Relaxed crystal structures

Er3Ag4Sn4 (Immm), relaxed in r2SCAN:
{"group": "Immm", "cell": {"a": 4.523, "b": 7.32, "c": 15.125}, "sites": [["Er", "2a", 0, 0, 0], ["Er", "4j", 0.5, 0, 0.3717], ["Ag", "8l", 0, 0.3006, 0.3278], ["Sn", "4h", 0, 0.1961, 0.5], ["Sn", "4i", 0, 0, 0.2139]]}

Li4Tb3Sn4 (Immm), relaxed in r2SCAN:
{"group": "Immm", "cell": {"a": 4.578, "b": 7.096, "c": 15.103}, "sites": [["Li", "8l", 0, 0.3095, 0.3267], ["Tb", "2a", 0, 0, 0], ["Tb", "4j", 0.5, 0, 0.3711], ["Sn", "4h", 0, 0.2, 0.5], ["Sn", "4i", 0, 0, 0.2142]]}

La3Mg4Sn4 (Immm), relaxed in r2SCAN:
{"group": "Immm", "cell": {"a": 4.603, "b": 8.508, "c": 15.575}, "sites": [["La", "2a", 0, 0, 0], ["La", "4j", 0.5, 0, 0.3899], ["Mg", "8l", 0, 0.31, 0.3243], ["Sn", "4h", 0, 0.2183, 0.5], ["Sn", "4i", 0, 0, 0.2278]]}

Na4La3Sn4 (Immm), no spin, relaxed in r2SCAN:
{"group": "Immm", "cell": {"a": 5.007, "b": 7.779, "c": 16.529}, "sites": [["La", "2a", 0, 0, 0], ["La", "4j", 0.5, 0, 0.3755], ["Na", "8l", 0, 0.3032, 0.3268], ["Sn", "4h", 0, 0.1852, 0.5], ["Sn", "4i", 0, 0, 0.2113]]}

La3Mg4Sn4 (Immm), relaxed in PBEsol:
{"group": "Immm", "cell": {"a": 4.725, "b": 7.763, "c": 15.798}, "sites": [["La", "2a", 0, 0, 0], ["La", "4j", 0.5, 0, 0.3807], ["Mg", "8l", 0, 0.3059, 0.3297], ["Sn", "4h", 0, 0.1962, 0.5], ["Sn", "4i", 0, 0, 0.217]]}

Li4Pr3Sn4 (Immm), relaxed in r2SCAN:
{"group": "Immm", "cell": {"a": 4.718, "b": 7.254, "c": 15.596}, "sites": [["Li", "8l", 0, 0.3102, 0.3279], ["Pr", "2a", 0, 0, 0], ["Pr", "4j", 0.5, 0, 0.369], ["Sn", "4h", 0, 0.1958, 0.5], ["Sn", "4i", 0, 0, 0.2136]]}

Ce3Ag4Sn4 (Immm), relaxed in r2SCAN:
{"group": "Immm", "cell": {"a": 4.717, "b": 7.393, "c": 15.649}, "sites": [["Ce", "2a", 0, 0, 0], ["Ce", "4j", 0.5, 0, 0.3689], ["Ag", "8l", 0, 0.3074, 0.3311], ["Sn", "4h", 0, 0.1931, 0.5], ["Sn", "4i", 0, 0, 0.2161]]}

Pr3Ag4Sn4 (Immm), relaxed in r2SCAN:
{"group": "Immm", "cell": {"a": 4.696, "b": 7.403, "c": 15.606}, "sites": [["Pr", "2a", 0, 0, 0], ["Pr", "4j", 0.5, 0, 0.3696], ["Ag", "8l", 0, 0.3067, 0.3304], ["Sn", "4h", 0, 0.1935, 0.5], ["Sn", "4i", 0, 0, 0.2156]]}

Sr3Cd4Sn4 (Immm), relaxed in r2SCAN:
{"group": "Immm", "cell": {"a": 5.014, "b": 7.632, "c": 16.322}, "sites": [["Sr", "2a", 0, 0, 0], ["Sr", "4j", 0.5, 0, 0.3758], ["Cd", "8l", 0, 0.3058, 0.333], ["Sn", "4h", 0, 0.189, 0.5], ["Sn", "4i", 0, 0, 0.2188]]}

Au4Tl3Sn4 (Immm), relaxed in r2SCAN:
{"group": "Immm", "cell": {"a": 4.453, "b": 7.883, "c": 15.706}, "sites": [["Au", "4g", 0, 0.2276, 0], ["Au", "4i", 0, 0, 0.2783], ["Tl", "2c", 0.5, 0.5, 0], ["Tl", "4j", 0.5, 0, 0.1021], ["Sn", "8l", 0, 0.2978, 0.1724]]}
